Relaxed surfaces of Co3Ge4 (C2/m)

Miller indices refer to the conventional cell with roughly a = 11.4 Å, b = 3.7 Å, c = 4.8 Å, beta = 101.3°. A slab's termination, or an adsorbate's site, needn't be the most stable one. Unless it was free, the lattice is the bulk crystal's, which may come from another functional.

A (20-1) slab (12 Co and 16 Ge atoms), relaxed in RPBE:
28
Lattice="3.7549 0 0 -1.8775 6.6581 0 0 0 30.1043" pbc="T T F"
Ge 0 4.217 7.251
Ge 1.877 1.461 8.363
Co 1.877 4.122 8.66
Co 0 0.027 8.885
Co 0 2.537 9.323
Ge 0 5.355 9.684
Ge 1.877 3.087 10.848
Ge 0 0.931 11.097
Ge 0 5.36 12.259
Co 1.877 1.463 12.678
Co 1.877 4 13.026
Co 1.877 6.583 13.313
Ge 0 2.662 13.776
Ge 1.877 0.385 14.916
Ge 1.877 4.977 15.189
Ge 0 2.7 16.328
Co 0 5.437 16.791
Co 1.877 1.362 17.078
Co 1.877 3.899 17.426
Ge 0 0.002 17.846
Ge 0 4.431 19.007
Ge 1.877 2.275 19.256
Ge 0 0.007 20.42
Co 0 2.825 20.781
Co 0 5.335 21.22
Co 1.877 1.24 21.445
Ge 1.877 3.901 21.741
Ge 0 1.145 22.853

A (20-1) slab with Cl added as an adsorbate (1 Cl, 24 Co and 32 Ge atoms, net moment 0.3 μB), relaxed in RPBE with the first 28 atoms held:
57
Lattice="1.8775 6.6581 0 -7.5098 0 0 0 0 30.1043" pbc="T T F"
Ge -3.755 4.215 6.001
Ge 0 4.215 6.001
Ge -5.632 1.46 7.113
Ge -1.877 1.46 7.113
Co -5.632 4.121 7.41
Co -1.877 4.121 7.41
Co -3.755 0.026 7.635
Co 0 0.026 7.635
Co -3.755 2.535 8.072
Co 0 2.535 8.072
Ge -3.755 5.356 8.433
Ge 0 5.356 8.433
Ge -5.632 3.088 9.598
Ge -1.877 3.088 9.598
Ge -3.755 0.93 9.846
Ge 0 0.93 9.846
Ge -3.755 5.36 11.008
Ge 0 5.36 11.008
Co -5.632 1.463 11.428
Co -1.877 1.463 11.428
Co -5.632 4 11.776
Co -1.877 4 11.776
Co -5.632 6.584 12.063
Co -1.877 6.584 12.063
Ge -3.755 2.662 12.526
Ge 0 2.662 12.526
Ge -5.632 0.385 13.666
Ge -1.877 0.385 13.666
Ge -5.626 4.982 13.94
Ge -1.889 4.961 13.935
Ge -3.767 2.652 15.096
Ge 0.009 2.785 15.072
Co -0.006 5.408 15.534
Co -3.753 5.459 15.549
Co -5.719 1.368 15.828
Co -1.793 1.354 15.833
Co -5.594 3.939 16.203
Co -1.916 3.879 16.18
Ge -3.748 0.054 16.433
Ge -5.639 6.605 16.706
Ge -3.702 4.4 17.782
Ge -0.059 4.482 17.773
Ge -5.713 2.289 17.99
Ge -1.771 2.27 18.024
Ge -3.733 0.238 18.905
Ge 1.84 6.565 19.345
Co -3.857 2.786 19.524
Co 0.104 2.912 19.594
Co -3.542 5.354 19.983
Co -0.242 5.384 19.995
Co -5.634 1.187 20.191
Co -1.881 1.286 20.241
Ge -1.917 3.706 20.562
Ge -5.596 4.066 20.674
Ge -3.745 0.209 21.466
Ge 0.035 1.397 21.649
Cl -5.56 4.322 22.93

A (20-1) slab (24 Co and 32 Ge atoms, net moment 0.2 μB), relaxed in RPBE with the first 28 atoms held:
56
Lattice="1.8775 6.6581 0 -7.5098 0 0 0 0 30.1043" pbc="T T F"
Ge -3.755 4.215 6.001
Ge 0 4.215 6.001
Ge -5.632 1.46 7.113
Ge -1.877 1.46 7.113
Co -5.632 4.121 7.41
Co -1.877 4.121 7.41
Co -3.755 0.026 7.635
Co 0 0.026 7.635
Co -3.755 2.535 8.072
Co 0 2.535 8.072
Ge -3.755 5.356 8.433
Ge 0 5.356 8.433
Ge -5.632 3.088 9.598
Ge -1.877 3.088 9.598
Ge -3.755 0.93 9.846
Ge 0 0.93 9.846
Ge -3.755 5.36 11.008
Ge 0 5.36 11.008
Co -5.632 1.463 11.428
Co -1.877 1.463 11.428
Co -5.632 4 11.776
Co -1.877 4 11.776
Co -5.632 6.584 12.063
Co -1.877 6.584 12.063
Ge -3.755 2.662 12.526
Ge 0 2.662 12.526
Ge -5.632 0.385 13.666
Ge -1.877 0.385 13.666
Ge -5.625 4.984 13.937
Ge -1.887 4.965 13.938
Ge -3.763 2.66 15.092
Ge 0.005 2.776 15.071
Co -0.001 5.413 15.542
Co -3.757 5.463 15.553
Co -5.705 1.374 15.825
Co -1.807 1.355 15.829
Co -5.601 3.933 16.184
Co -1.911 3.88 16.181
Ge -3.749 0.043 16.451
Ge -5.638 6.623 16.69
Ge -3.713 4.417 17.773
Ge -0.051 4.464 17.774
Ge -5.696 2.287 17.996
Ge -1.802 2.254 18.017
Ge -3.739 0.199 18.937
Ge 1.855 6.626 19.319
Co -3.818 2.777 19.48
Co 0.062 2.848 19.557
Co -3.584 5.328 20.009
Co -0.181 5.344 20.015
Co -5.597 1.195 20.243
Co -1.914 1.257 20.275
Ge -5.608 4.024 20.499
Ge -1.913 3.705 20.562
Ge -3.747 0.068 21.495
Ge 0.025 1.36 21.643

A (20-1) slab with OH added as an adsorbate (24 Co, 32 Ge, 1 H and 1 O atoms, net moment 2.2 μB), relaxed in RPBE with the first 28 atoms held:
58
Lattice="1.8775 6.6581 0 -7.5098 0 0 0 0 30.1043" pbc="T T F"
Ge -3.755 4.215 6.001
Ge 0 4.215 6.001
Ge -5.632 1.46 7.113
Ge -1.877 1.46 7.113
Co -5.632 4.121 7.41
Co -1.877 4.121 7.41
Co -3.755 0.026 7.635
Co 0 0.026 7.635
Co -3.755 2.535 8.072
Co 0 2.535 8.072
Ge -3.755 5.356 8.433
Ge 0 5.356 8.433
Ge -5.632 3.088 9.598
Ge -1.877 3.088 9.598
Ge -3.755 0.93 9.846
Ge 0 0.93 9.846
Ge -3.755 5.36 11.008
Ge 0 5.36 11.008
Co -5.632 1.463 11.428
Co -1.877 1.463 11.428
Co -5.632 4 11.776
Co -1.877 4 11.776
Co -5.632 6.584 12.063
Co -1.877 6.584 12.063
Ge -3.755 2.662 12.526
Ge 0 2.662 12.526
Ge -5.632 0.385 13.666
Ge -1.877 0.385 13.666
Ge -5.645 4.96 13.938
Ge -1.87 4.984 13.939
Ge -0.011 2.652 15.097
Ge -3.749 2.789 15.071
Co -3.761 5.409 15.532
Co 0 5.462 15.549
Co -5.545 1.353 15.832
Co -1.967 1.373 15.826
Co -5.673 3.875 16.183
Co -1.84 3.938 16.203
Ge 0.004 0.053 16.425
Ge -1.882 6.605 16.708
Ge 0.052 4.391 17.776
Ge -3.815 4.481 17.77
Ge -5.51 2.268 18.024
Ge -1.963 2.288 17.993
Ge 0.03 0.256 18.893
Ge -1.928 6.556 19.353
Co -0.117 2.786 19.528
Co -3.625 2.928 19.614
Co -4.013 5.393 19.985
Co 0.219 5.351 19.984
Co -1.879 1.156 20.189
Co -5.635 1.295 20.233
Ge -5.67 3.702 20.556
Ge -1.836 4.086 20.708
Ge 0.026 0.182 21.454
Ge -3.723 1.432 21.643
O -1.914 4.239 22.546
H -1.057 4.543 22.892
